Relaxed structures: F-43m GaSb(111)A on Fm-3m Li2O(111)

4 cells of GaSb(111)A on 7 of Li2O(111), with [01-1] along [2-31]; the film is strained by −1.2% and −1.2% in the plane and +0.6% along its normal. The learned potential PET-MAD placed the film on the substrate, for up to three pairs of terminations. DFT then relaxed up to 6 Å on each side of the interface, with the rest of the substrate held and the rest of the film rigid, and the same atoms of each slab alone.

The interface (28 Ga, 98 Li, 49 O and 28 Sb atoms), relaxed in r2SCAN+rVV10:
203
Lattice="-1.6139 8.3859 0 -6.4555 -5.5906 0 0 0 56" pbc="T T F"
Li -6.454 -3.729 6.842
Li -4.84 -0.934 6.842
Li -1.612 -0.934 6.842
Li -6.454 1.861 6.842
Li -3.226 1.861 6.842
Li -4.84 4.656 6.842
Li -1.612 4.656 6.842
O -4.839 -2.797 7.469
O -6.453 -0.001 7.469
O -3.225 -0.001 7.469
O -8.067 2.794 7.469
O -4.839 2.794 7.469
O -1.611 2.794 7.469
O -3.225 5.589 7.469
Li -6.451 -1.863 8.128
Li -3.223 -1.863 8.128
Li -4.837 0.932 8.128
Li -1.61 0.932 8.128
Li -6.451 3.727 8.128
Li -3.223 3.727 8.128
Li -1.61 6.522 8.128
Li -4.841 -2.798 9.439
Li -6.455 -0.002 9.439
Li -3.227 -0.002 9.439
Li -4.841 2.793 9.439
Li -1.613 2.793 9.439
Li -3.227 5.588 9.439
Li -1.613 8.383 9.439
O -6.451 -1.864 10.097
O -3.223 -1.864 10.097
O -4.837 0.931 10.097
O -1.609 0.931 10.097
O -6.451 3.726 10.097
O -3.223 3.726 10.097
O -1.609 6.522 10.097
Li -6.454 -3.729 10.743
Li -4.84 -0.934 10.743
Li -1.613 -0.934 10.743
Li -6.454 1.862 10.743
Li -3.227 1.862 10.743
Li -4.84 4.657 10.743
Li -1.613 4.657 10.743
Li -6.455 -1.863 12.049
Li -3.228 -1.863 12.049
Li -4.842 0.932 12.049
Li -1.614 0.932 12.049
Li -6.455 3.727 12.049
Li -3.228 3.727 12.049
Li -1.614 6.522 12.049
O -6.455 -3.727 12.707
O -4.842 -0.932 12.707
O -1.614 -0.932 12.707
O -6.455 1.863 12.707
O -3.228 1.863 12.707
O -4.842 4.659 12.707
O -1.614 4.659 12.707
Li -4.842 -2.795 13.366
Li -6.455 0 13.366
Li -3.228 0 13.366
Li 0 0 13.366
Li -4.842 2.795 13.366
Li -1.614 2.795 13.366
Li -3.228 5.591 13.366
Li -6.455 -3.727 14.684
Li -4.842 -0.932 14.684
Li -1.614 -0.932 14.684
Li -6.455 1.863 14.684
Li -3.228 1.863 14.684
Li -4.842 4.659 14.684
Li -1.614 4.659 14.684
O -4.842 -2.795 15.343
O -6.455 0 15.343
O -3.228 0 15.343
O 0 0 15.343
O -4.842 2.795 15.343
O -1.614 2.795 15.343
O -3.228 5.591 15.343
Li -6.455 -1.863 16.002
Li -3.228 -1.863 16.002
Li -4.842 0.932 16.002
Li -1.614 0.932 16.002
Li -6.455 3.727 16.002
Li -3.228 3.727 16.002
Li -1.614 6.522 16.002
Li -4.842 -2.795 17.319
Li -6.455 0 17.319
Li -3.228 0 17.319
Li 0 0 17.319
Li -4.842 2.795 17.319
Li -1.614 2.795 17.319
Li -3.228 5.591 17.319
O -6.455 -1.863 17.978
O -3.228 -1.863 17.978
O -4.842 0.932 17.978
O -1.614 0.932 17.978
O -6.455 3.727 17.978
O -3.228 3.727 17.978
O -1.614 6.522 17.978
Li -6.455 -3.727 18.637
Li -4.842 -0.932 18.637
Li -1.614 -0.932 18.637
Li -6.455 1.863 18.637
Li -3.228 1.863 18.637
Li -4.842 4.659 18.637
Li -1.614 4.659 18.637
Li -3.217 -1.859 19.947
Li -6.454 3.713 19.946
Li -6.47 -1.858 19.957
Li -4.853 0.928 19.951
Li -1.608 0.942 19.952
Li -3.229 3.726 19.968
Li -1.605 6.52 19.953
O -6.425 -3.702 20.614
O -1.64 -0.907 20.617
O -3.231 1.838 20.627
O -6.461 1.851 20.566
O -4.858 4.663 20.621
O -1.62 4.661 20.578
O -4.809 -0.947 20.685
Li -4.823 -2.79 21.209
Li -3.226 0.01 21.229
Li -6.436 -0.017 21.286
Li -0.009 0.018 21.255
Li -4.864 2.753 21.255
Li -1.61 2.785 21.273
Li -3.247 5.626 21.251
Li -6.504 1.847 22.532
Li -1.688 4.682 22.519
Li -6.427 -3.707 22.628
Li -4.726 4.529 22.602
Li -1.567 -0.932 22.66
Li -3.237 1.974 22.683
Li -4.857 -0.923 22.823
O -6.449 -5.576 23.153
O -6.467 0.032 23.198
O -4.889 2.764 23.172
O -1.619 2.817 23.173
O -3.237 5.585 23.167
O -4.96 -2.777 23.689
O -3.164 -0.042 23.716
Li -6.686 -1.735 23.901
Li -1.452 1.057 23.949
Li -3.117 -2.041 24.007
Li -4.955 1.047 24.013
Li -6.451 3.542 24.003
Li -1.633 6.487 23.996
Li -3.115 3.811 24.192
Ga -5.251 -2.799 25.746
Ga -2.944 -0.085 25.769
Sb -0.168 0.478 26.448
Ga -6.503 1.25 26.495
Sb -0.891 4.368 26.491
Sb -4.05 2.208 26.556
Sb -4.411 5.766 26.62
Ga -6.488 -5.155 29.143
Ga -3.225 -2.357 29.201
Ga -7.253 -1.027 29.155
Ga -4.065 1.827 29.188
Sb -4.852 -0.512 30.085
Sb -1.641 2.27 30.107
Sb -5.677 3.697 30.09
Sb -2.401 6.464 30.079
Ga -4.843 -0.535 32.731
Ga -1.615 2.261 32.731
Ga -5.65 3.658 32.731
Ga -2.422 6.454 32.731
Sb -5.649 -2.864 33.636
Sb -2.422 -0.069 33.636
Sb -6.456 1.329 33.636
Sb -3.229 4.124 33.636
Ga -5.65 -2.864 36.281
Ga -2.422 -0.069 36.281
Ga -6.457 1.329 36.281
Ga -3.229 4.124 36.281
Sb -6.456 -5.194 37.186
Sb -3.229 -2.398 37.186
Sb -7.263 -1.001 37.186
Sb -4.036 1.795 37.186
Ga -6.457 -5.193 39.831
Ga -3.229 -2.398 39.831
Ga -7.264 -1 39.831
Ga -4.036 1.795 39.831
Sb -4.843 -0.535 40.736
Sb -1.615 2.261 40.736
Sb -5.649 3.658 40.736
Sb -2.422 6.453 40.736
Ga -4.843 -0.535 43.381
Ga -1.615 2.261 43.381
Ga -5.65 3.658 43.381
Ga -2.422 6.454 43.381
Sb -6.456 1.329 44.088
Sb -5.647 -2.865 44.345
Sb -2.421 -0.071 44.345
Sb -3.228 4.123 44.347
Ga -6.452 1.347 46.602
Ga -5.495 -2.841 47.071
Ga -2.47 -0.219 47.066
Ga -3.324 4.231 47.073
Sb -6.423 -5.234 47.82
Sb -7.238 -0.948 47.802
Sb -4.081 1.779 47.822
Sb -3.222 -2.405 48.266
Ga -6.455 1.315 49.221

The strained slab of F-43m GaSb(111)A alone (28 Ga and 28 Sb atoms), relaxed in r2SCAN+rVV10:
56
Lattice="-1.6139 8.3859 0 -6.4555 -5.5906 0 0 0 35.84" pbc="T T F"
Ga -5.593 -2.711 6.548
Ga -2.64 -0.053 6.547
Ga -6.271 1.204 6.546
Sb -3.875 2.253 6.551
Sb -1.115 4.531 6.561
Sb -4.632 5.751 6.561
Sb -6.461 -5.215 6.651
Ga -3.214 -2.371 9.24
Ga -7.249 -0.974 9.24
Ga -4.011 1.849 9.229
Ga -6.443 -5.171 9.338
Sb -4.822 -0.492 10.166
Sb -1.603 2.301 10.203
Sb -5.624 3.695 10.203
Sb -2.413 6.463 10.202
Ga -4.827 -0.511 12.834
Ga -1.599 2.284 12.834
Ga -5.634 3.682 12.834
Ga -2.406 6.477 12.834
Sb -5.634 -2.841 13.739
Sb -2.406 -0.045 13.739
Sb -6.441 1.352 13.739
Sb -3.213 4.148 13.739
Ga -5.634 -2.84 16.384
Ga -2.406 -0.045 16.384
Ga -6.441 1.352 16.384
Ga -3.213 4.148 16.384
Sb -6.441 -5.17 17.289
Sb -3.213 -2.375 17.289
Sb -7.247 -0.977 17.289
Sb -4.02 1.818 17.289
Ga -6.441 -5.17 19.934
Ga -3.213 -2.374 19.934
Ga -7.248 -0.977 19.934
Ga -4.02 1.818 19.934
Sb -4.827 -0.511 20.839
Sb -1.599 2.284 20.839
Sb -5.634 3.682 20.839
Sb -2.406 6.477 20.839
Ga -4.827 -0.511 23.484
Ga -1.599 2.284 23.484
Ga -5.634 3.682 23.484
Ga -2.406 6.477 23.484
Sb -6.44 1.352 24.192
Sb -5.632 -2.841 24.448
Sb -2.405 -0.047 24.448
Sb -3.212 4.147 24.451
Ga -6.436 1.37 26.706
Ga -5.479 -2.817 27.174
Ga -2.454 -0.196 27.17
Ga -3.308 4.254 27.177
Sb -6.408 -5.211 27.924
Sb -7.222 -0.924 27.906
Sb -4.065 1.802 27.925
Sb -3.206 -2.382 28.369
Ga -6.439 1.339 29.325

The interface (28 Ga, 98 Li, 49 O and 28 Sb atoms), relaxed in r2SCAN+rVV10:
203
Lattice="-1.6139 8.3859 0 -6.4555 -5.5906 0 0 0 56" pbc="T T F"
Li -6.454 -3.729 6.612
Li -4.84 -0.934 6.612
Li -1.612 -0.934 6.612
Li -6.454 1.861 6.612
Li -3.226 1.861 6.612
Li -4.84 4.656 6.612
Li -1.612 4.656 6.612
O -4.839 -2.797 7.239
O -6.453 -0.001 7.239
O -3.225 -0.001 7.239
O -8.067 2.794 7.239
O -4.839 2.794 7.239
O -1.611 2.794 7.239
O -3.225 5.589 7.239
Li -6.451 -1.863 7.898
Li -3.223 -1.863 7.898
Li -4.837 0.932 7.898
Li -1.61 0.932 7.898
Li -6.451 3.727 7.898
Li -3.223 3.727 7.898
Li -1.61 6.522 7.898
Li -4.841 -2.798 9.209
Li -6.455 -0.002 9.209
Li -3.227 -0.002 9.209
Li -4.841 2.793 9.209
Li -1.613 2.793 9.209
Li -3.227 5.588 9.209
Li -1.613 8.383 9.209
O -6.451 -1.864 9.867
O -3.223 -1.864 9.867
O -4.837 0.931 9.867
O -1.609 0.931 9.867
O -6.451 3.726 9.867
O -3.223 3.726 9.867
O -1.609 6.522 9.867
Li -6.454 -3.729 10.513
Li -4.84 -0.934 10.513
Li -1.613 -0.934 10.513
Li -6.454 1.862 10.513
Li -3.227 1.862 10.513
Li -4.84 4.657 10.513
Li -1.613 4.657 10.513
Li -6.455 -1.863 11.819
Li -3.228 -1.863 11.819
Li -4.842 0.932 11.819
Li -1.614 0.932 11.819
Li -6.455 3.727 11.819
Li -3.228 3.727 11.819
Li -1.614 6.522 11.819
O -6.455 -3.727 12.477
O -4.842 -0.932 12.477
O -1.614 -0.932 12.477
O -6.455 1.863 12.477
O -3.228 1.863 12.477
O -4.842 4.659 12.477
O -1.614 4.659 12.477
Li -4.842 -2.795 13.136
Li -6.455 0 13.136
Li -3.228 0 13.136
Li 0 0 13.136
Li -4.842 2.795 13.136
Li -1.614 2.795 13.136
Li -3.228 5.591 13.136
Li -6.455 -3.727 14.454
Li -4.842 -0.932 14.454
Li -1.614 -0.932 14.454
Li -6.455 1.863 14.454
Li -3.228 1.863 14.454
Li -4.842 4.659 14.454
Li -1.614 4.659 14.454
O -4.842 -2.795 15.113
O -6.455 0 15.113
O -3.228 0 15.113
O 0 0 15.113
O -4.842 2.795 15.113
O -1.614 2.795 15.113
O -3.228 5.591 15.113
Li -6.455 -1.863 15.772
Li -3.228 -1.863 15.772
Li -4.842 0.932 15.772
Li -1.614 0.932 15.772
Li -6.455 3.727 15.772
Li -3.228 3.727 15.772
Li -1.614 6.522 15.772
Li -4.842 -2.795 17.089
Li -6.455 0 17.089
Li -3.228 0 17.089
Li 0 0 17.089
Li -4.842 2.795 17.089
Li -1.614 2.795 17.089
Li -3.228 5.591 17.089
O -6.455 -1.863 17.748
O -3.228 -1.863 17.748
O -4.842 0.932 17.748
O -1.614 0.932 17.748
O -6.455 3.727 17.748
O -3.228 3.727 17.748
O -1.614 6.522 17.748
Li -6.455 -3.727 18.407
Li -4.842 -0.932 18.407
Li -1.614 -0.932 18.407
Li -6.455 1.863 18.407
Li -3.228 1.863 18.407
Li -4.842 4.659 18.407
Li -1.614 4.659 18.407
Li -6.448 -1.868 19.716
Li -3.227 -1.865 19.722
Li -4.842 0.94 19.715
Li -1.614 0.931 19.714
Li -6.456 3.728 19.722
Li -3.228 3.726 19.722
Li -1.622 6.517 19.715
O -6.451 -3.737 20.357
O -4.858 -0.919 20.399
O -1.624 -0.932 20.357
O -6.46 1.842 20.398
O -3.222 1.871 20.357
O -4.842 4.658 20.362
O -1.595 4.665 20.399
Li -4.84 -2.79 21.035
Li -6.456 -0.001 21.009
Li -3.253 0.018 21.025
Li -4.847 2.793 21.033
Li -1.585 2.806 21.026
Li -3.223 5.585 21.035
Li -1.62 8.354 21.024
Li -6.432 -3.799 22.296
Li -1.687 -0.918 22.297
Li -3.178 1.917 22.296
Li -4.842 4.657 22.343
Li -4.805 -0.957 22.424
Li -6.454 1.909 22.421
Li -1.653 4.634 22.425
O -4.853 -2.817 22.977
O -3.213 0.01 22.994
O -0.019 0.006 22.993
O -4.819 2.793 22.971
O -1.611 2.773 22.995
O -3.24 5.608 22.976
O -6.458 -0.001 23.192
Li -6.461 -2.189 23.728
Li -1.614 0.929 23.668
Li -4.563 1.085 23.722
Li -1.884 6.684 23.721
Li -3.227 -1.929 23.764
Li -6.399 3.756 23.765
Li -3.286 3.755 23.765
Sb -6.454 0.002 25.318
Ga -4.854 4.604 26.18
Ga -4.137 0.443 27.07
Ga -0.733 3.413 27.087
Ga -1.564 7.351 27.063
Sb -5.518 -4.168 27.655
Sb -2.497 -1.587 27.652
Sb -3.284 2.911 27.656
Sb -6.438 0.045 28.349
Ga -5.679 -4.212 30.367
Ga -2.414 -1.383 30.365
Ga -3.21 2.762 30.368
Ga -6.458 -0.015 30.887
Sb -4.843 -1.874 31.392
Sb -1.615 0.921 31.392
Sb -5.65 2.319 31.392
Sb -2.422 5.114 31.392
Ga -4.843 -1.874 34.037
Ga -1.615 0.921 34.037
Ga -5.65 2.319 34.037
Ga -2.422 5.114 34.037
Sb -4.036 0.455 34.942
Sb -0.808 3.25 34.942
Sb -4.843 4.648 34.942
Sb -1.615 7.443 34.942
Ga -4.036 0.455 37.587
Ga -0.808 3.251 37.587
Ga -4.843 4.648 37.587
Ga -1.615 7.444 37.587
Sb -5.65 -4.204 38.492
Sb -2.422 -1.408 38.492
Sb -6.457 -0.011 38.492
Sb -3.229 2.784 38.492
Ga -5.65 -4.203 41.137
Ga -2.422 -1.408 41.137
Ga -6.457 -0.01 41.137
Ga -3.229 2.785 41.137
Sb -4.843 -1.874 42.042
Sb -1.615 0.921 42.042
Sb -5.65 2.319 42.042
Sb -2.422 5.114 42.042
Ga -4.837 -1.886 44.696
Ga -1.614 0.918 44.68
Ga -5.647 2.321 44.697
Ga -2.434 5.109 44.695
Sb -4.042 0.446 45.617
Sb -0.807 3.253 45.613
Sb -4.844 4.641 45.593
Sb -1.612 7.432 45.614
Ga -3.48 0.544 48.218
Ga -0.996 2.705 48.213
Ga -4.849 4.639 48.231
Ga -1.992 7.863 48.215
Sb -3.287 2.83 49.45
Sb -5.573 -4.198 49.455
Sb -2.45 -1.5 49.459

The strained slab of F-43m GaSb(111)A alone (28 Ga and 28 Sb atoms), relaxed in r2SCAN+rVV10:
56
Lattice="-1.6139 8.3859 0 -6.4555 -5.5906 0 0 0 38.4" pbc="T T F"
Sb -6.471 -0.034 6.894
Ga -7.141 -1.969 8.788
Ga -4.437 0.35 8.783
Ga -1.377 7.117 8.783
Ga -4.856 4.625 9.46
Sb -5.781 -4.25 9.606
Sb -2.395 -1.312 9.603
Sb -3.164 2.67 9.606
Sb -6.468 -0.023 10.408
Ga -5.686 -4.215 12.37
Ga -2.417 -1.38 12.372
Ga -3.216 2.756 12.37
Ga -6.463 -0.016 12.897
Sb -4.848 -1.877 13.404
Sb -1.621 0.918 13.404
Sb -5.655 2.316 13.404
Sb -2.427 5.111 13.404
Ga -4.848 -1.877 16.049
Ga -1.621 0.919 16.049
Ga -5.655 2.316 16.049
Ga -2.427 5.112 16.049
Sb -4.041 0.452 16.954
Sb -0.814 3.248 16.954
Sb -4.848 4.645 16.954
Sb -1.621 7.441 16.954
Ga -4.041 0.453 19.599
Ga -0.814 3.248 19.599
Ga -4.848 4.646 19.599
Ga -1.621 7.441 19.599
Sb -5.655 -4.206 20.504
Sb -2.427 -1.411 20.504
Sb -6.462 -0.013 20.504
Sb -3.234 2.782 20.504
Ga -5.655 -4.206 23.149
Ga -2.427 -1.411 23.149
Ga -6.462 -0.013 23.149
Ga -3.234 2.782 23.149
Sb -4.848 -1.877 24.054
Sb -1.621 0.918 24.054
Sb -5.655 2.316 24.054
Sb -2.427 5.111 24.054
Ga -4.842 -1.888 26.709
Ga -1.62 0.915 26.692
Ga -5.652 2.318 26.709
Ga -2.439 5.106 26.707
Sb -4.047 0.444 27.63
Sb -0.813 3.25 27.626
Sb -4.849 4.638 27.605
Sb -1.617 7.429 27.626
Ga -3.485 0.541 30.23
Ga -1.002 2.703 30.225
Ga -4.854 4.637 30.243
Ga -1.997 7.861 30.227
Sb -5.579 -4.201 31.467
Sb -2.455 -1.502 31.471
Sb -3.293 2.827 31.462
